Relaxed surfaces of Ca2LiZnAsTe2 (R3m)

Miller indices refer to the conventional cell with roughly a = 4.4 Å, c = 32.6 Å. A slab's termination, or an adsorbate's site, needn't be the most stable one. Unless it was free, the lattice is the bulk crystal's, which may come from another functional.

A (01-15) slab (4 As, 8 Ca, 4 Li, 8 Te and 4 Zn atoms), relaxed in r2SCAN with the first 12 atoms held:
28
Lattice="4.3435 0 0 2.1717 12.6792 0 0 0 26.8369" pbc="T T F"
As 4.343 7.139 11.529
Ca 2.172 4.992 11.75
Te 4.343 2.695 11.887
Ca 2.172 0.454 12.054
Te 2.172 10.844 12.194
Li 4.343 9.351 12.788
Zn 4.343 6.497 14.049
As 2.172 5.279 14.799
Ca 4.343 3.132 15.02
Te 2.172 0.836 15.156
Ca 2.172 11.273 15.324
Te 4.343 8.984 15.464
Zn 4.343 10.148 8.305
Te 2.172 4.607 8.408
As 2.172 8.971 8.392
Ca 4.343 6.829 8.624
Te 2.172 0.12 8.683
Ca 4.343 2.453 8.824
Li 2.172 11.389 9.553
Zn 2.172 8.35 10.854
Li 2.172 7.43 16.201
Zn 2.172 4.584 17.308
As 4.343 3.388 17.958
Ca 2.172 1.292 18.2
Ca 4.343 9.365 18.572
Te 2.172 11.628 18.554
Te 2.172 7.098 18.939
Li 4.343 5.55 19.236

A (11-20) slab (5 As, 10 Ca, 5 Li, 10 Te and 5 Zn atoms), relaxed in r2SCAN:
35
Lattice="7.5231 0 0 2.5077 11.0209 0 0 0 23.707" pbc="T T F"
Te 4.914 3.472 7.264
Te 7.462 7.38 7.262
Li 7.522 2.503 7.352
As 0.067 0.007 7.635
Ca 2.427 5.555 7.591
Ca 5.055 9.409 7.753
Zn 5.432 0.983 8.172
Ca 6.246 5.487 9.465
Li 3.724 2.66 9.631
Te 1.213 3.619 9.594
Te 3.753 7.35 9.639
Ca 8.717 9.208 9.59
Zn 1.157 0.693 9.714
As 3.769 0.075 9.775
As 0.015 0.025 11.853
Zn 5.091 0.736 11.853
Li 7.516 2.588 11.853
Te 5.009 3.621 11.853
Ca 2.457 5.491 11.853
Te 7.456 7.296 11.853
Ca 5.032 9.316 11.853
As 3.769 0.075 13.931
Zn 1.157 0.693 13.993
Li 3.724 2.66 14.076
Te 1.213 3.619 14.113
Te 3.753 7.35 14.068
Ca 8.717 9.208 14.117
Ca 6.246 5.487 14.242
Zn 5.432 0.983 15.535
Ca 5.055 9.409 15.954
As 0.067 0.007 16.072
Ca 2.427 5.555 16.116
Li 7.522 2.503 16.355
Te 4.914 3.472 16.443
Te 7.462 7.38 16.445

A (0001) slab (1 As, 2 Ca, 1 Li, 2 Te and 1 Zn atoms), relaxed in r2SCAN with the first 2 atoms held:
7
Lattice="4.3435 0 0 -2.1717 3.7616 0 0 0 24.1836" pbc="T T F"
Ca 0 2.508 10.435
Te 0 0 12.3
Li 0 0 7.676
Te 2.172 1.254 8.5
Ca 2.172 1.254 14.195
As 0 2.508 16.078
Zn 0 0 16.419

A (01-18) slab (4 As, 8 Ca, 4 Li, 8 Te and 4 Zn atoms), relaxed in r2SCAN with the first 14 atoms held:
28
Lattice="4.3435 0 0 0 14.9023 0 0 0 24.6853" pbc="T T F"
Te 2.172 8.277 10.292
Li 0 6.69 10.543
Ca 0 10.541 10.657
Te 2.172 12.765 10.986
Zn 0 3.629 11.148
Ca 0 0.133 11.356
As 2.172 2.276 11.612
Te 0 5.745 13.074
Li 2.172 4.158 13.325
Ca 2.172 8.009 13.439
Te 0 10.233 13.767
Zn 2.172 1.097 13.929
Ca 2.172 12.503 14.138
As 0 14.646 14.393
Te 0 10.975 7.45
Li 2.172 9.525 7.748
Ca 2.172 13.139 7.925
Te 0 0.479 8.029
Ca 2.172 2.517 8.686
As 0 4.707 8.862
Zn 2.172 5.828 9.128
Te 2.172 3.155 15.958
Li 0 1.596 16.133
Ca 0 5.441 16.185
Zn 0 13.144 16.452
Te 2.172 7.618 16.66
Ca 0 9.989 16.854
As 2.172 12.117 17.084
